Relaxed crystal structures

NbFe2Rh3 (P-62m), relaxed in r2SCAN:
{"group": "P-62m", "cell": {"a": 4.765, "c": 4.24}, "sites": [["Nb", "1a", 0, 0, 0], ["Fe", "2c", "1/3", "2/3", 0], ["Rh", "3g", 0.344, 0, 0.5]]}

NbFe2Rh3 (C2/m), relaxed in r2SCAN:
{"group": "C2/m", "cell": {"a": 8.24, "b": 3.945, "c": 5.334, "beta": 103.96}, "sites": [["Nb", "2a", 0, 0, 0], ["Fe", "4i", 0.3241, 0, 0.6493], ["Rh", "2c", 0, 0, 0.5], ["Rh", "4i", 0.3372, 0, 0.1676]]}

NbFe2Rh3 (P4mm), relaxed in r2SCAN:
{"group": "P4mm", "cell": {"a": 3.91, "c": 21.433}, "sites": [["Nb", "1a", 0, 0, 0], ["Rh", "1b", 0.5, 0.5, -0.0079], ["Rh", "2c", 0.5, 0, 0.0852], ["Nb", "1a", 0, 0, 0.1756], ["Rh", "1b", 0.5, 0.5, 0.1748], ["Rh", "2c", 0.5, 0, 0.2641], ["Nb", "1a", 0, 0, 0.3541], ["Rh", "1b", 0.5, 0.5, 0.3535], ["Rh", "2c", 0.5, 0, 0.4427], ["Nb", "1a", 0, 0, 0.5328], ["Rh", "1b", 0.5, 0.5, 0.5318], ["Rh", "2c", 0.5, 0, 0.622], ["Fe", "1a", 0, 0, 0.6997], ["Fe", "1b", 0.5, 0.5, 0.6987], ["Fe", "2c", 0.5, 0, 0.7709], ["Fe", "1a", 0, 0, 0.8426], ["Fe", "1b", 0.5, 0.5, 0.841], ["Fe", "2c", 0.5, 0, 0.9112]]}

NbFe2Rh3 (P-4m2), relaxed in r2SCAN:
{"group": "P-4m2", "cell": {"a": 3.888, "c": 21.757}, "sites": [["Rh", "2g", 0, 0.5, -0.0001], ["Nb", "2e", 0, 0, 0.0885], ["Rh", "2f", 0.5, 0.5, 0.0883], ["Rh", "2g", 0, 0.5, 0.1768], ["Rh", "2g", 0.5, 0, 0.1769], ["Nb", "2e", 0, 0, 0.2644], ["Rh", "2f", 0.5, 0.5, 0.266], ["Rh", "2g", 0, 0.5, 0.3553], ["Fe", "2g", 0.5, 0, 0.353], ["Fe", "2e", 0, 0, 0.4291], ["Fe", "2f", 0.5, 0.5, 0.43], ["Fe", "2g", 0, 0.5, 0.5015]]}

NbFe2Rh3 (Cmmm), relaxed in r2SCAN:
{"group": "Cmmm", "cell": {"a": 139.872, "b": 3.888, "c": 3.896}, "sites": [["Nb", "2a", 0, 0, 0], ["Rh", "2c", 0.5, 0, 0.5], ["Rh", "4g", 0.5137, 0, 0], ["Rh", "4h", 0.0137, 0, 0.5], ["Nb", "4g", 0.0275, 0, 0], ["Rh", "4h", 0.5275, 0, 0.5], ["Rh", "4g", 0.5412, 0, 0], ["Rh", "4h", 0.0412, 0, 0.5], ["Nb", "4g", 0.055, 0, 0], ["Rh", "4h", 0.555, 0, 0.5], ["Rh", "4g", 0.5687, 0, 0], ["Rh", "4h", 0.0687, 0, 0.5], ["Nb", "4g", 0.0824, 0, 0], ["Rh", "4h", 0.5824, 0, 0.5], ["Rh", "4g", 0.5962, 0, 0], ["Rh", "4h", 0.0962, 0, 0.5], ["Nb", "4g", 0.1099, 0, 0], ["Rh", "4h", 0.6099, 0, 0.5], ["Rh", "4g", 0.6236, 0, 0], ["Rh", "4h", 0.1237, 0, 0.5], ["Nb", "4g", 0.1374, 0, 0], ["Rh", "4h", 0.6374, 0, 0.5], ["Rh", "4g", 0.6511, 0, 0], ["Rh", "4h", 0.1511, 0, 0.5], ["Nb", "4g", 0.1647, 0, 0], ["Rh", "4h", 0.665, 0, 0.5], ["Rh", "4g", 0.6788, 0, 0], ["Fe", "4h", 0.1785, 0, 0.5], ["Fe", "4g", 0.1903, 0, 0], ["Fe", "4h", 0.6904, 0, 0.5], ["Fe", "4g", 0.7013, 0, 0], ["Fe", "4h", 0.2011, 0, 0.5], ["Fe", "4g", 0.212, 0, 0], ["Fe", "4h", 0.712, 0, 0.5], ["Fe", "4g", 0.7228, 0, 0], ["Fe", "4h", 0.2228, 0, 0.5], ["Fe", "4g", 0.2337, 0, 0], ["Fe", "4h", 0.7337, 0, 0.5], ["Fe", "4g", 0.7445, 0, 0], ["Fe", "4h", 0.2446, 0, 0.5]]}

NbFe2Rh3 (P4/nmm), relaxed in r2SCAN:
{"group": "P4/nmm", "origin": 1, "cell": {"a": 3.981, "c": 10.586}, "sites": [["Rh", "2a", 0, 0, 0], ["Nb", "2c", 0, 0.5, 0.1714], ["Fe", "2c", 0, 0.5, 0.8265], ["Rh", "4f", 0, 0, 0.343], ["Fe", "2c", 0, 0.5, 0.5042]]}

NbFeRh2 (I4/mmm), relaxed in r2SCAN:
{"group": "I4/mmm", "cell": {"a": 3.968, "c": 7.323}, "sites": [["Nb", "2a", 0, 0, 0], ["Fe", "2b", 0, 0, 0.5], ["Rh", "4d", 0, 0.5, 0.25]]}

NbFe2Rh3 (P4/mmm), relaxed in r2SCAN:
{"group": "P4/mmm", "cell": {"a": 3.93, "c": 21.4}, "sites": [["Rh", "2f", 0, 0.5, 0], ["Nb", "2g", 0, 0, 0.0891], ["Rh", "2h", 0.5, 0.5, 0.0893], ["Rh", "4i", 0, 0.5, 0.1778], ["Nb", "2g", 0, 0, 0.2651], ["Fe", "2h", 0.5, 0.5, 0.2649], ["Rh", "4i", 0, 0.5, 0.3512], ["Fe", "2g", 0, 0, 0.4286], ["Fe", "2h", 0.5, 0.5, 0.4278], ["Fe", "2e", 0, 0.5, 0.5]]}

NbFe2Rh3 (P-3m1), relaxed in r2SCAN:
{"group": "P-3m1", "cell": {"a": 5.449, "c": 13.022}, "sites": [["Nb", "2d", "1/3", "2/3", 0.0971], ["Rh", "6i", 0.8313, 0.1687, 0.0845], ["Nb", "2c", 0, 0, 0.2425], ["Rh", "6i", 0.5018, 0.4982, 0.2647], ["Fe", "2d", "2/3", "1/3", 0.4241], ["Fe", "6i", 0.1659, 0.8341, 0.425]]}

NbFe2Rh3 (P4/mmm), relaxed in r2SCAN:
{"group": "P4/mmm", "cell": {"a": 4.011, "c": 10.472}, "sites": [["Rh", "2f", 0, 0.5, 0], ["Nb", "2g", 0, 0, 0.1742], ["Fe", "2h", 0.5, 0.5, 0.1722], ["Rh", "4i", 0, 0.5, 0.3449], ["Fe", "1b", 0, 0, 0.5], ["Fe", "1d", 0.5, 0.5, 0.5]]}

NbFe2Rh3 (P4/mmm), relaxed in r2SCAN:
{"group": "P4/mmm", "cell": {"a": 3.91, "c": 42.825}, "sites": [["Nb", "2g", 0, 0, 0.0447], ["Nb", "2g", 0, 0, 0.1342], ["Nb", "2g", 0, 0, 0.2237], ["Nb", "2g", 0, 0, 0.312], ["Fe", "2e", 0, 0.5, 0.5], ["Fe", "2g", 0, 0, 0.3941], ["Fe", "2g", 0, 0, 0.4648], ["Fe", "2h", 0.5, 0.5, 0.3118], ["Fe", "2h", 0.5, 0.5, 0.3939], ["Fe", "2h", 0.5, 0.5, 0.465], ["Fe", "4i", 0, 0.5, 0.4298], ["Rh", "2f", 0, 0.5, 0], ["Rh", "2h", 0.5, 0.5, 0.0447], ["Rh", "2h", 0.5, 0.5, 0.134], ["Rh", "2h", 0.5, 0.5, 0.2236], ["Rh", "4i", 0, 0.5, 0.0894], ["Rh", "4i", 0, 0.5, 0.1787], ["Rh", "4i", 0, 0.5, 0.268], ["Rh", "4i", 0, 0.5, 0.355]]}
